Relaxed point defects in C2ON5 (P21/c)

Each is one defect in a periodic cell, named by the atoms that it adds and removes. Nearby atoms may have rearranged, and its site needn't be the most stable one. Unless it was free, the lattice is the bulk crystal's, which may come from another functional.

One C vacancy (C23N60O12, charge -2), loosely relaxed in r2SCAN+rVV10:
95
Lattice="9.6224 0 -0.0853 0 10.8091 0 -0.9864 0 11.5243" pbc="T T T"
N 7.819 10.314 -0.042
N 1.734 0.479 0.115
C 8.883 7.175 0.262
C 8.967 10.801 0.345
N 8.115 3.208 1.018
N 6.875 6.835 0.961
N 6.947 10.47 1.027
N 3.809 1.998 1.482
N 3.774 5.367 1.539
O 8.831 7.755 1.501
O 8.942 0.441 1.635
N 3.9 8.988 1.721
C 8.518 4.209 1.789
O -0.154 5.009 1.818
C 7.563 7.456 1.877
C 7.65 0.22 1.971
N 2.83 2.195 2.021
N 2.925 5.76 2.184
N 2.899 9.2 2.214
N 1.701 2.504 2.443
N 1.752 9.501 2.582
N 2.006 6.356 2.776
N 7.628 4.417 2.962
N 6.572 3.808 3.057
N 7.205 7.875 3.128
N 7.299 0.606 3.23
N 5.561 3.315 3.281
N 6.12 7.431 3.539
N 6.142 0.317 3.574
C 1.343 1.993 3.647
C 1.486 5.71 3.858
C 1.42 9.158 3.854
N 5.127 0.112 4.041
O 0.097 2.331 4.068
N 5.164 7.1 4.057
O 0.131 9.409 4.194
O 0.313 6.192 4.344
N 1.979 1.218 4.489
N 1.988 4.747 4.586
N 2.12 8.627 4.822
C 0.033 1.704 5.278
C 0.115 5.387 5.432
C 0.106 8.985 5.492
N 1.116 1.034 5.557
N 1.084 4.536 5.611
N 7.411 2.559 5.714
N 7.381 9.619 5.749
N 7.52 6.304 5.901
N 1.253 8.514 5.891
C 8.477 1.861 5.978
C 8.551 5.543 6.124
C 8.512 9.101 6.133
N 6.558 2.405 6.795
N 6.503 9.482 6.809
N 6.635 6.095 6.948
O 8.408 1.229 7.192
O 8.427 4.815 7.281
O 8.467 8.62 7.413
N 3.402 0.022 7.509
N 3.458 3.598 7.472
N 3.353 6.85 7.47
C 7.186 1.625 7.634
C 7.207 5.215 7.724
C 7.181 8.887 7.753
N 2.47 3.22 7.907
N 2.33 6.701 7.944
N 2.397 10.597 7.985
N 1.391 2.721 8.245
N 1.172 6.422 8.303
N 1.255 10.266 8.343
N 6.824 1.126 8.847
N 6.79 4.651 8.892
N 6.825 8.485 9.001
N 5.672 5.022 9.295
N 5.654 8.728 9.339
N 5.815 1.623 9.377
C 0.836 3.17 9.431
C 0.815 6.889 9.536
C 0.91 10.618 9.616
O -0.371 2.667 9.725
N 4.679 5.253 9.795
N 4.628 8.873 9.805
O -0.457 6.619 9.915
O -0.386 10.395 9.947
N 4.919 1.954 9.993
N 1.331 3.98 10.311
N 1.49 7.585 10.408
N 1.62 0.328 10.576
C -0.661 3.278 11.012
C -0.505 7.227 11.141
C -0.414 0.049 11.237
N 0.392 4.056 11.335
N 7.802 2.871 11.389
N 6.757 6.662 11.424
N 0.618 7.803 11.463

One C vacancy (C23N60O12, charge -1, atomic moments summing to 0.7 μB), loosely relaxed in r2SCAN+rVV10:
95
Lattice="9.6224 0 -0.0853 0 10.8091 0 -0.9864 0 11.5243" pbc="T T T"
N 7.818 10.272 -0.051
N 1.712 0.475 0.084
C 8.875 7.217 0.239
C 8.972 10.734 0.334
N 6.885 6.827 0.947
N 8.075 3.203 1.01
N 6.948 10.444 1.013
N 3.818 1.943 1.488
O 8.836 7.762 1.491
O 8.951 0.404 1.611
N 3.802 5.335 1.562
O 9.438 4.993 1.736
N 3.914 8.984 1.727
C 8.485 4.221 1.822
C 7.568 7.457 1.862
C 7.657 0.202 1.952
N 2.842 2.146 2.03
N 2.951 5.734 2.201
N 2.914 9.205 2.218
N 1.711 2.46 2.445
N 1.767 9.516 2.583
N 2.024 6.329 2.782
N 7.621 4.419 2.969
N 6.569 3.786 3.052
N 7.218 7.858 3.119
N 7.312 0.598 3.208
N 5.565 3.299 3.284
N 6.129 7.418 3.529
N 6.153 0.31 3.557
C 1.356 1.972 3.661
C 1.526 5.708 3.888
C 1.43 9.166 3.852
N 5.139 0.112 4.027
N 5.173 7.089 4.047
O 0.107 2.313 4.069
O 0.142 9.424 4.188
O 0.336 6.174 4.353
N 1.997 1.226 4.525
N 2.026 4.746 4.621
N 2.124 8.625 4.818
C 0.04 1.707 5.289
C 0.141 5.385 5.451
C 0.109 8.989 5.482
N 1.127 1.058 5.59
N 1.113 4.542 5.643
N 7.413 2.559 5.708
N 7.383 9.622 5.731
N 7.534 6.275 5.891
N 1.25 8.511 5.883
C 8.477 1.864 5.982
C 8.57 5.532 6.138
C 8.51 9.104 6.119
N 6.549 2.399 6.78
N 6.499 9.484 6.786
N 6.641 6.074 6.932
O 8.4 1.233 7.195
O 8.441 4.815 7.3
O 8.458 8.614 7.394
N 3.409 0.029 7.505
N 3.402 3.6 7.518
N 3.379 6.909 7.473
C 7.172 1.621 7.624
C 7.214 5.212 7.728
C 7.171 8.885 7.731
N 2.358 6.743 7.942
N 2.422 3.234 7.966
N 2.405 10.591 7.974
N 1.34 2.732 8.306
N 1.199 6.459 8.296
N 1.263 10.246 8.323
N 6.805 1.121 8.837
N 6.793 4.659 8.901
N 6.81 8.479 8.976
N 5.782 1.608 9.348
N 5.669 5.03 9.292
N 5.639 8.727 9.31
C 0.804 3.197 9.487
C 0.828 6.936 9.52
C 0.91 10.597 9.591
O -0.397 2.709 9.806
N 4.673 5.258 9.786
N 4.613 8.874 9.776
O -0.449 6.674 9.887
O -0.377 10.336 9.929
N 4.88 1.941 9.954
N 1.293 4.036 10.357
N 1.496 7.621 10.405
N 1.601 0.345 10.546
C -0.68 3.352 11.059
C -0.509 7.264 11.119
C -0.414 10.8 11.215
N 7.771 2.902 11.43
N 0.352 4.145 11.368
N 6.765 6.672 11.405
N 0.613 7.83 11.454

One O vacancy (C24N60O11, charge +2), loosely relaxed in r2SCAN+rVV10:
95
Lattice="9.6224 0 -0.0853 0 10.8091 0 -0.9864 0 11.5243" pbc="T T T"
N 1.546 0.393 0.037
N 7.754 6.847 -0.049
C 8.8 10.481 0.075
C 8.931 7.333 0.308
N 8.07 2.552 0.36
C 9 3.466 0.432
N 6.911 10.097 0.669
N 6.923 6.996 1.002
C 7.955 10.675 1.297
N 7.155 2.822 1.366
O 8.77 4.353 1.452
N 3.964 1.792 1.624
O 8.92 7.82 1.584
N 3.866 5.438 1.731
N 4.069 9.012 1.736
C 7.609 3.882 1.986
C 7.642 7.571 1.962
N 2.979 2.042 2.129
N 2.88 5.677 2.239
N 3.073 9.265 2.218
N 8.055 0.397 2.492
N 1.851 2.41 2.522
N 1.748 6.03 2.632
N 1.939 9.631 2.586
N 7.123 4.577 3.05
N 6.935 0.457 3.113
N 7.326 7.912 3.225
N 6.086 4.1 3.566
N 6.18 7.565 3.605
N 6.039 0.601 3.783
C 1.506 1.991 3.769
C 1.557 9.194 3.813
C 1.385 5.575 3.859
N 5.155 3.807 4.145
N 5.203 7.306 4.114
O 0.258 2.343 4.165
O 0.128 5.902 4.249
O 0.3 9.545 4.175
N 2.162 1.29 4.665
N 2.037 4.858 4.748
N 2.179 8.477 4.721
C 0.203 1.779 5.409
C 0.2 8.972 5.41
C 0.063 5.315 5.481
N 1.305 1.158 5.733
N 7.51 2.487 5.684
N 7.549 9.807 5.683
N 1.169 4.697 5.803
N 7.364 5.995 5.8
N 1.286 8.337 5.758
C 8.598 9.11 6.031
C 8.616 1.9 6.061
C 8.48 5.407 6.143
N 6.616 2.356 6.722
N 6.596 9.613 6.66
N 6.49 5.827 6.845
O 8.419 8.446 7.21
O 8.528 1.369 7.314
O 8.414 4.838 7.386
N 3.321 6.861 7.422
N 3.405 3.554 7.537
C 7.148 8.798 7.531
N 3.46 0.073 7.561
C 7.256 1.694 7.659
C 7.148 5.15 7.758
N 2.313 6.788 7.934
N 2.463 10.614 8.021
N 2.451 3.241 8.066
N 1.129 6.616 8.302
N 1.302 10.24 8.315
N 1.383 2.763 8.509
N 6.672 8.253 8.679
N 6.886 1.305 8.907
N 6.775 4.735 9
N 5.512 8.577 8.994
N 5.743 1.634 9.281
N 5.633 5.102 9.358
N 4.491 8.776 9.448
C 0.804 7.068 9.527
C 0.863 10.534 9.544
C 0.921 3.352 9.65
N 4.753 1.853 9.793
N 4.635 5.351 9.836
O -0.412 10.207 9.804
O -0.466 6.82 9.918
O -0.265 2.871 10.115
N 1.425 4.311 10.387
N 1.508 7.728 10.437
N 1.468 0.326 10.591
N 6.725 9.943 11.018
C -0.566 10.652 11.099
C -0.444 3.645 11.232
C -0.482 7.367 11.167
N 0.525 4.496 11.421
N 0.672 7.907 11.496

One O vacancy (C24N60O11, charge -2), loosely relaxed in r2SCAN+rVV10:
95
Lattice="9.6224 0 -0.0853 0 10.8091 0 -0.9864 0 11.5243" pbc="T T T"
N 1.417 0.774 0.044
N 7.889 2.94 -0.02
N 7.911 6.48 0.048
N 1.687 7.857 -0.008
C 8.79 10.529 0.206
C 9.015 3.513 0.311
C 8.986 7.17 0.33
N 6.977 9.928 0.859
N 7.008 3.148 1.028
N 7.041 6.668 1.106
C 7.912 10.742 1.351
N 3.874 1.85 1.607
O 8.963 4.081 1.561
O 8.933 7.762 1.566
N 3.911 5.5 1.657
N 3.899 9.124 1.668
C 7.683 3.813 1.92
C 7.672 7.444 1.947
N 2.92 2.129 2.156
N 2.923 5.74 2.163
N 2.913 9.381 2.171
N 7.881 0.694 2.509
N 1.837 2.548 2.61
N 1.796 6.089 2.556
N 1.793 9.752 2.573
N 6.794 0.652 3.109
N 7.327 4.281 3.152
N 7.299 7.902 3.18
N 6.184 3.977 3.538
N 6.161 7.57 3.544
N 5.821 0.657 3.718
C 1.475 2.042 3.821
C 1.43 5.627 3.784
C 1.425 9.246 3.782
N 5.182 3.782 4.036
N 5.15 7.337 4.012
O 0.231 2.397 4.234
O 0.156 5.92 4.156
O 0.176 9.585 4.19
N 2.065 8.489 4.634
N 2.112 1.28 4.67
N 2.095 4.95 4.68
C 0.161 1.761 5.446
C 0.097 5.354 5.406
C 0.107 8.959 5.406
N 1.247 1.097 5.736
N 1.221 4.774 5.737
N 7.377 5.995 5.716
N 1.196 8.302 5.696
N 7.481 2.499 5.796
N 7.473 9.794 5.784
C 8.584 1.878 6.113
C 8.512 5.444 6.057
C 8.529 9.084 6.07
N 6.599 2.315 6.846
N 6.505 5.805 6.771
N 6.559 9.56 6.797
O 8.399 8.377 7.239
O 8.51 1.277 7.342
O 8.467 4.888 7.313
N 3.383 7.026 7.423
N 3.455 3.543 7.476
N 3.457 0.111 7.643
C 7.137 8.72 7.616
C 7.242 1.591 7.724
C 7.185 5.156 7.677
N 2.449 3.306 7.949
N 2.385 6.838 7.933
N 2.462 10.621 8.113
N 1.312 2.959 8.312
N 1.243 6.543 8.324
N 1.353 10.204 8.471
N 6.687 8.111 8.745
N 6.878 1.103 8.939
N 6.833 4.703 8.913
N 5.58 8.506 9.152
N 5.752 1.431 9.35
N 5.703 5.039 9.311
C 0.922 3.426 9.535
C 0.891 7.014 9.558
N 4.596 8.769 9.652
C 0.861 10.681 9.665
N 4.714 5.268 9.82
N 4.766 1.647 9.871
O -0.34 3.095 9.909
O -0.381 6.722 9.935
O -0.376 10.226 9.973
N 1.567 4.136 10.415
N 1.566 7.681 10.448
N 1.378 0.669 10.548
C -0.605 0.023 11.215
C -0.402 3.649 11.164
C -0.426 7.288 11.186
N 6.858 9.694 11.208
N 0.697 4.283 11.484

One O vacancy (C24N60O11, charge +1, atomic moments summing to 0.7 μB), loosely relaxed in r2SCAN+rVV10:
95
Lattice="9.6224 0 -0.0853 0 10.8091 0 -0.9864 0 11.5243" pbc="T T T"
N 7.769 6.803 -0.056
N 1.526 0.437 0.055
C 8.782 10.507 0.087
C 8.928 7.306 0.295
N 8.061 2.572 0.352
C 9.001 3.471 0.434
N 6.89 10.14 0.688
N 6.927 6.948 1.01
C 7.944 10.703 1.308
N 7.148 2.836 1.363
O 8.782 4.346 1.465
N 3.967 1.784 1.617
O 8.908 7.811 1.567
N 3.868 5.44 1.74
N 4.058 9.015 1.73
C 7.615 3.883 1.992
C 7.632 7.541 1.951
N 2.987 2.054 2.123
N 2.883 5.692 2.245
N 3.064 9.276 2.213
N 8.054 0.407 2.516
N 1.871 2.441 2.524
N 1.76 6.056 2.641
N 1.939 9.652 2.591
N 6.935 0.466 3.133
N 7.135 4.568 3.065
N 7.314 7.916 3.213
N 6.094 4.095 3.574
N 6.177 7.562 3.6
N 6.032 0.608 3.795
C 1.523 1.997 3.766
C 1.559 9.192 3.816
C 1.393 5.581 3.866
N 5.16 3.8 4.147
N 5.198 7.304 4.107
O 0.272 2.345 4.161
O 0.3 9.539 4.181
O 0.133 5.909 4.254
N 2.174 1.288 4.65
N 2.037 4.86 4.745
N 2.184 8.472 4.71
C 0.212 1.768 5.399
C 0.208 8.958 5.414
C 0.064 5.316 5.484
N 1.306 1.142 5.72
N 7.52 2.492 5.668
N 7.557 9.8 5.687
N 1.16 4.693 5.805
N 7.367 6.018 5.806
N 1.289 8.323 5.757
C 8.618 1.902 6.045
C 8.602 9.106 6.035
C 8.474 5.424 6.142
N 6.616 2.357 6.71
N 6.599 9.603 6.669
N 6.484 5.844 6.856
O 8.427 8.443 7.215
O 8.524 1.363 7.295
O 8.405 4.841 7.38
N 3.327 6.839 7.413
N 3.389 3.555 7.525
C 7.153 8.793 7.536
N 3.462 0.072 7.583
C 7.249 1.688 7.636
C 7.138 5.157 7.753
N 2.316 6.768 7.923
N 2.463 10.614 8.042
N 2.434 3.242 8.053
N 1.136 6.595 8.293
N 1.308 10.236 8.343
N 1.364 2.769 8.494
N 6.68 8.24 8.686
N 6.87 1.267 8.877
N 6.765 4.714 8.991
N 5.524 8.567 9.004
N 5.74 1.617 9.259
N 5.63 5.088 9.357
C 0.817 7.061 9.523
N 4.502 8.771 9.455
C 0.911 3.349 9.643
C 0.865 10.558 9.569
N 4.753 1.85 9.773
N 4.633 5.342 9.835
O -0.411 10.225 9.831
O -0.455 6.805 9.915
O -0.281 2.882 10.105
N 1.431 4.287 10.392
N 1.513 7.724 10.42
N 1.459 0.365 10.6
N 6.717 9.974 11.024
C -0.57 10.683 11.121
C -0.445 3.645 11.232
C -0.472 7.361 11.162
N 0.538 4.475 11.43
N 0.668 7.908 11.488

One O vacancy (C24N60O11, charge -1, atomic moments summing to 0.6 μB), loosely relaxed in r2SCAN+rVV10:
95
Lattice="9.6224 0 -0.0853 0 10.8091 0 -0.9864 0 11.5243" pbc="T T T"
N 1.431 0.766 0.048
N 7.879 2.978 -0.034
N 7.918 6.483 0.039
N 1.703 7.82 0.002
C 8.795 10.546 0.222
C 9.005 3.527 0.312
C 9.005 7.13 0.345
N 6.956 9.979 0.864
N 6.998 3.177 1.015
N 7.04 6.668 1.092
C 7.923 10.77 1.35
N 3.877 1.872 1.589
O 8.958 4.086 1.562
O 8.938 7.736 1.567
N 3.911 5.511 1.666
N 3.904 9.124 1.677
C 7.676 3.827 1.919
C 7.677 7.425 1.948
N 2.923 2.134 2.144
N 2.92 5.737 2.17
N 2.916 9.373 2.177
N 7.925 0.687 2.526
N 1.834 2.54 2.6
N 1.786 6.076 2.559
N 1.791 9.736 2.577
N 6.83 0.646 3.125
N 7.325 4.28 3.155
N 7.308 7.886 3.177
N 6.175 3.991 3.535
N 6.164 7.564 3.536
N 5.865 0.671 3.739
C 1.48 2.04 3.814
C 1.428 5.621 3.79
C 1.426 9.234 3.787
N 5.172 3.805 4.034
N 5.153 7.344 4.007
O 0.241 2.398 4.237
O 0.155 5.913 4.161
O 0.179 9.575 4.196
N 2.063 8.474 4.64
N 2.116 1.275 4.663
N 2.093 4.947 4.689
C 0.164 1.761 5.442
C 0.1 5.352 5.406
C 0.106 8.95 5.407
N 1.245 1.096 5.726
N 1.215 4.774 5.746
N 7.383 5.991 5.712
N 1.189 8.292 5.701
N 7.488 2.505 5.781
N 7.474 9.791 5.774
C 8.581 1.879 6.109
C 8.509 5.443 6.063
C 8.523 9.081 6.069
N 6.601 2.328 6.829
N 6.504 5.808 6.765
N 6.548 9.573 6.782
O 8.381 8.384 7.238
O 8.503 1.278 7.332
O 8.461 4.894 7.314
N 3.39 7.012 7.422
N 3.457 3.524 7.488
N 3.445 0.089 7.633
C 7.121 8.737 7.61
C 7.238 1.601 7.71
C 7.181 5.162 7.675
N 2.392 6.824 7.932
N 2.449 3.296 7.96
N 2.451 10.599 8.105
N 1.309 2.953 8.32
N 1.248 6.531 8.323
N 1.344 10.181 8.466
N 6.667 8.144 8.746
N 6.871 1.126 8.928
N 6.831 4.719 8.914
N 5.555 8.54 9.144
N 5.741 1.458 9.332
N 5.696 5.05 9.306
C 0.923 3.416 9.544
C 0.903 6.995 9.559
N 4.569 8.799 9.639
C 0.866 10.66 9.668
N 4.705 5.272 9.813
N 4.754 1.67 9.851
O -0.339 3.094 9.918
O -0.366 6.704 9.941
O -0.375 10.215 9.987
N 1.568 4.127 10.428
N 1.391 0.648 10.545
N 1.581 7.655 10.456
C -0.591 0.02 11.226
C -0.403 3.652 11.164
C -0.406 7.252 11.195
N 6.826 9.739 11.225
N 0.691 4.278 11.491

One N vacancy (C24N59O12, charge +1), loosely relaxed in r2SCAN+rVV10:
95
Lattice="9.6224 0 -0.0853 0 10.8091 0 -0.9864 0 11.5243" pbc="T T T"
N 1.698 4.172 0.013
N 7.937 10.116 -0.042
N 8.083 6.277 0.227
C 8.987 3.466 0.267
C 9.02 10.771 0.258
C 9.078 7.097 0.405
N 6.923 3.08 0.758
N 7.053 10.291 1.01
N 7.218 6.464 1.301
O 8.93 0.595 1.472
O 8.948 7.847 1.543
O 8.863 3.885 1.557
N 4.04 5.471 1.717
N 3.947 9.107 1.695
N 3.976 1.927 1.76
C 7.553 3.626 1.769
C 7.68 0.236 1.872
C 7.762 7.404 2.032
N 2.955 2.137 2.21
N 3.024 5.7 2.169
N 2.955 9.358 2.185
N 1.875 6.031 2.521
N 1.804 2.462 2.557
N 1.831 9.735 2.573
N 6.963 3.952 2.928
N 7.293 0.742 3.08
N 7.339 8.005 3.178
N 6.184 0.342 3.498
N 6.216 7.643 3.59
C 1.505 5.57 3.748
C 1.426 2.009 3.786
C 1.436 9.224 3.774
N 6.415 4.16 3.896
N 5.211 0.074 4.016
O 0.224 5.845 4.107
N 5.223 7.427 4.093
O 0.158 2.331 4.156
O 0.188 9.581 4.175
N 2.052 8.439 4.62
N 2.075 1.316 4.681
N 2.167 4.897 4.653
C 0.092 1.752 5.398
C 0.171 5.293 5.362
C 0.092 8.929 5.376
N 7.457 5.94 5.609
N 1.194 1.153 5.735
N 7.418 2.501 5.725
N 1.286 4.72 5.703
N 1.164 8.252 5.667
N 7.442 9.734 5.752
C 8.579 5.408 6.011
C 8.507 1.868 6.057
C 8.514 9.058 6.05
N 6.561 5.826 6.655
N 6.516 2.333 6.757
N 6.556 9.559 6.801
O 8.408 1.271 7.278
O 8.511 4.935 7.285
O 8.418 8.418 7.257
N 3.426 7.179 7.45
N 3.428 10.72 7.38
N 3.467 3.578 7.494
C 7.139 1.595 7.64
C 7.223 5.231 7.613
C 7.171 8.783 7.654
N 2.441 10.477 7.884
N 2.463 3.355 7.97
N 2.446 6.914 7.957
N 1.307 3.022 8.314
N 1.314 10.118 8.281
N 1.334 6.521 8.365
N 6.737 1.099 8.843
N 6.862 4.856 8.871
N 6.771 8.287 8.863
N 5.6 1.452 9.213
N 5.727 5.207 9.244
N 5.662 8.71 9.252
C 0.926 3.413 9.547
C 0.937 10.616 9.49
C 0.949 7.019 9.574
N 4.603 1.697 9.698
N 4.74 5.458 9.748
N 4.681 9.005 9.741
O -0.34 3.098 9.897
O -0.315 10.272 9.887
O -0.282 6.629 9.998
N 1.57 0.564 10.35
N 1.564 7.812 10.413
N 1.582 4.062 10.497
C -0.389 0.08 11.105
C -0.405 3.598 11.167
C -0.366 7.271 11.204
N 6.868 2.97 11.311
N 0.695 0.734 11.41
N 0.696 7.971 11.478

One N vacancy (C24N59O12, charge -1, atomic moments summing to 1.3 μB), loosely relaxed in r2SCAN+rVV10:
95
Lattice="9.6224 0 -0.0853 0 10.8091 0 -0.9864 0 11.5243" pbc="T T T"
N 7.944 6.532 0.001
N 7.891 10.04 -0.001
C 9.014 3.541 0.264
C 9.052 7.141 0.315
C 8.962 10.739 0.327
N 7 3.183 0.941
N 6.968 10.215 0.974
N 7.07 6.722 1.054
O 8.822 0.578 1.53
O 8.961 4.066 1.525
O 8.994 7.739 1.543
N 3.942 1.843 1.667
N 3.956 5.483 1.682
N 3.957 9.104 1.712
C 7.514 0.223 1.886
C 7.675 3.796 1.875
C 7.727 7.443 1.926
N 2.957 2.09 2.175
N 2.957 5.708 2.17
N 2.958 9.342 2.193
N 1.817 6.049 2.542
N 1.833 2.469 2.574
N 1.82 9.694 2.568
N 7.025 0.743 3.02
N 7.319 4.213 3.119
N 7.37 7.917 3.149
N 5.874 0.524 3.45
N 6.185 3.858 3.498
N 6.222 7.616 3.522
C 1.446 1.981 3.784
C 1.442 5.589 3.766
C 1.439 9.203 3.778
N 5.192 3.625 3.994
N 5.217 7.41 4.007
O 0.176 5.91 4.138
O 0.19 2.339 4.169
O 0.185 9.543 4.173
N 2.075 8.453 4.64
N 2.066 1.232 4.66
N 2.089 4.891 4.66
C 0.098 1.725 5.386
C 0.11 5.34 5.378
C 0.111 8.926 5.391
N 1.175 1.07 5.708
N 1.209 4.732 5.716
N 7.427 6.077 5.718
N 1.197 8.278 5.697
N 7.443 9.685 5.75
N 7.461 2.564 5.788
C 8.53 5.473 6.048
C 8.524 1.87 6.063
C 8.532 9.051 6.065
N 6.582 2.391 6.844
N 6.556 5.922 6.782
N 6.567 9.516 6.807
O 8.431 1.222 7.269
O 8.474 4.913 7.294
O 8.462 8.445 7.294
N 3.45 3.513 7.432
N 3.451 7.114 7.433
N 3.406 10.725 7.495
C 7.192 1.595 7.68
C 7.21 5.229 7.674
C 7.205 8.784 7.681
N 2.452 3.273 7.918
N 2.459 6.875 7.93
N 2.408 10.466 7.976
N 1.319 2.919 8.293
N 1.33 6.519 8.316
N 1.287 10.096 8.361
N 6.797 1.088 8.883
N 6.848 4.775 8.905
N 6.819 8.303 8.896
N 5.674 1.46 9.271
N 5.711 5.106 9.287
N 5.692 8.673 9.277
C 0.945 3.382 9.52
C 0.964 6.981 9.547
C 0.887 10.592 9.578
N 4.68 1.707 9.761
N 4.714 5.323 9.785
N 4.696 8.92 9.761
O -0.321 3.071 9.894
O -0.301 6.671 9.928
O -0.361 10.228 9.975
N 1.509 0.549 10.423
N 1.597 4.087 10.404
N 1.624 7.672 10.434
C -0.382 3.649 11.132
C -0.455 0.061 11.201
C -0.354 7.248 11.169
N 6.899 3.014 11.418
N 0.638 0.733 11.491
N 0.719 4.259 11.463
N 0.754 7.845 11.497

One interstitial C atom (C25N60O12, charge +2), loosely relaxed in r2SCAN+rVV10:
97
Lattice="9.6224 0 -0.0853 0 10.8091 0 -0.9864 0 11.5243" pbc="T T T"
N 7.951 2.749 0.124
C 8.824 6.991 0.149
C 0.963 10.321 0.109
N 8.123 10.106 0.19
N 2.028 0.48 0.271
C 8.979 3.51 0.362
C 9.243 10.637 0.567
N 6.813 6.619 0.799
C 1.419 8.934 0.808
N 7.048 2.965 1.148
N 7.193 10.443 1.155
O 8.781 7.451 1.433
O 8.835 4.248 1.506
N 4.758 8.98 1.562
O 9.17 0.49 1.748
N 4.026 2.056 1.821
N 3.851 5.227 1.761
C 7.5 7.196 1.783
C 7.609 3.843 1.939
N 4.101 9.793 1.939
N 1.537 8.644 2.003
C 7.847 0.316 2.063
N 3.008 2.222 2.292
N 2.853 5.451 2.254
N 1.845 2.524 2.635
N 1.706 5.78 2.609
N 7.176 7.579 3.027
N 7.195 4.406 3.107
N 7.481 0.876 3.237
C 1.304 8.801 3.3
N 6.052 7.235 3.46
N 6.316 0.658 3.629
N 6.112 3.983 3.564
O 0.097 9.277 3.749
C 1.409 1.98 3.808
C 1.342 5.441 3.873
N 5.097 7.018 4.028
N 5.159 3.718 4.12
N 5.321 0.563 4.164
O 0.188 2.41 4.221
O 0.091 5.825 4.236
N 2.042 8.318 4.277
N 1.954 1.109 4.619
N 1.976 4.779 4.808
C 0.162 8.987 5.076
C 0.033 1.72 5.389
N 1.316 8.474 5.426
C 0.008 5.32 5.503
N 7.461 9.642 5.459
N 1.049 0.95 5.655
N 7.391 2.564 5.78
N 7.368 6.176 5.849
C 8.618 9.149 5.799
N 1.097 4.704 5.869
C 8.463 1.887 6.069
C 8.428 5.487 6.162
N 6.64 9.535 6.559
N 6.514 2.395 6.837
N 6.46 6.005 6.877
O 8.638 8.706 7.096
O 8.378 1.253 7.281
O 8.304 4.851 7.37
N 3.394 7.299 7.378
N 3.333 0.396 7.492
N 3.374 3.636 7.456
C 7.371 8.977 7.491
C 7.136 1.624 7.689
C 7.048 5.212 7.736
N 2.397 7.06 7.856
N 2.425 3.318 7.988
N 2.395 0.12 8.055
N 1.25 6.695 8.214
N 1.362 2.831 8.44
N 1.301 10.441 8.477
N 7.064 8.633 8.777
N 6.753 1.132 8.905
N 6.608 4.695 8.918
N 5.904 8.915 9.131
N 5.661 1.561 9.326
N 5.47 5.085 9.251
C 0.854 7.107 9.427
C 0.904 3.417 9.583
N 4.888 9.111 9.598
N 4.463 5.364 9.69
C 0.964 10.694 9.722
N 4.694 1.861 9.839
O -0.401 6.663 9.806
O -0.27 2.921 10.066
O -0.108 10.103 10.215
N 1.406 4.373 10.318
N 1.416 7.87 10.33
N 1.628 0.664 10.683
C -0.591 7.158 11.027
C -0.446 3.684 11.192
N 6.687 6.5 11.284
N 0.52 4.538 11.369
N 0.49 7.879 11.358

One interstitial C atom (C25N60O12, charge -2), loosely relaxed in r2SCAN+rVV10:
97
Lattice="9.6224 0 -0.0853 0 10.8091 0 -0.9864 0 11.5243" pbc="T T T"
N 7.714 3.058 0.034
N 7.831 6.598 0.001
N 1.56 4.239 0.092
N 1.701 7.687 0.126
C 9.249 10.661 0.07
C 8.836 3.603 0.417
C 8.953 7.145 0.373
N 7.272 9.987 0.81
N 6.825 3.23 1.084
N 6.95 6.757 1.054
C 9.021 0.62 1.258
N 3.917 9.203 1.363
N 3.843 1.781 1.63
O 8.758 4.193 1.65
O 8.91 7.639 1.644
C 7.743 0.124 1.651
N 3.847 5.423 1.78
O 0.096 1.534 1.874
N 2.955 9.449 1.913
C 7.487 3.872 2
C 7.621 7.393 1.975
N 3.029 2.222 2.287
N 2.846 5.629 2.276
N 1.855 9.831 2.354
N 1.695 5.92 2.64
N 7.101 0.591 2.811
N 2.16 2.851 2.914
N 6.083 0.043 3.213
N 7.1 4.309 3.24
N 7.249 7.807 3.222
C 1.47 9.289 3.536
N 6.114 7.444 3.575
N 6.033 3.844 3.668
N 5.142 10.431 3.727
C 1.589 2.17 3.947
C 1.379 5.597 3.919
N 5.114 7.178 4.043
O 0.231 9.639 3.972
N 5.091 3.502 4.207
O 0.083 5.809 4.255
O 0.412 2.659 4.424
N 2.092 8.474 4.352
N 2.066 1.182 4.666
N 2.097 5.11 4.895
C 0.155 8.974 5.161
N 1.225 8.274 5.412
C 0.184 1.832 5.486
C 0.075 5.41 5.559
N 7.551 9.837 5.648
N 1.14 0.964 5.667
N 7.339 6.002 5.812
N 7.548 2.666 5.926
C 8.611 9.121 5.884
N 1.235 4.985 5.964
C 8.609 1.953 6.164
C 8.472 5.494 6.195
N 6.701 9.646 6.726
N 6.453 5.832 6.861
N 6.667 2.431 6.974
O 8.547 8.447 7.078
N 3.575 10.504 7.122
O 8.508 1.228 7.322
O 8.424 4.99 7.465
N 3.378 7.048 7.498
C 7.325 8.829 7.531
N 3.311 3.235 7.637
N 2.619 10.177 7.649
C 7.274 1.585 7.763
C 7.133 5.234 7.801
N 2.381 6.849 8.007
N 2.268 3.139 8.082
N 1.562 9.726 8.118
N 1.084 2.964 8.405
N 1.24 6.548 8.393
N 6.957 8.291 8.725
N 6.904 1.011 8.937
N 6.777 4.817 9.043
N 5.848 8.656 9.159
C 1.13 10.353 9.267
N 5.772 1.321 9.356
N 5.613 5.074 9.395
C 0.742 3.391 9.658
C 0.901 6.949 9.651
N 4.864 8.879 9.678
O -0.083 9.963 9.729
N 4.776 1.496 9.871
N 4.594 5.232 9.872
N 1.716 0.446 9.983
O -0.53 3.127 10.036
O -0.39 6.709 9.987
N 1.429 4.056 10.541
N 1.593 7.521 10.592
C -0.21 10.761 10.875
N 0.849 0.722 11.04
C -0.557 3.673 11.295
C -0.432 7.215 11.258
N 7.206 9.823 11.346
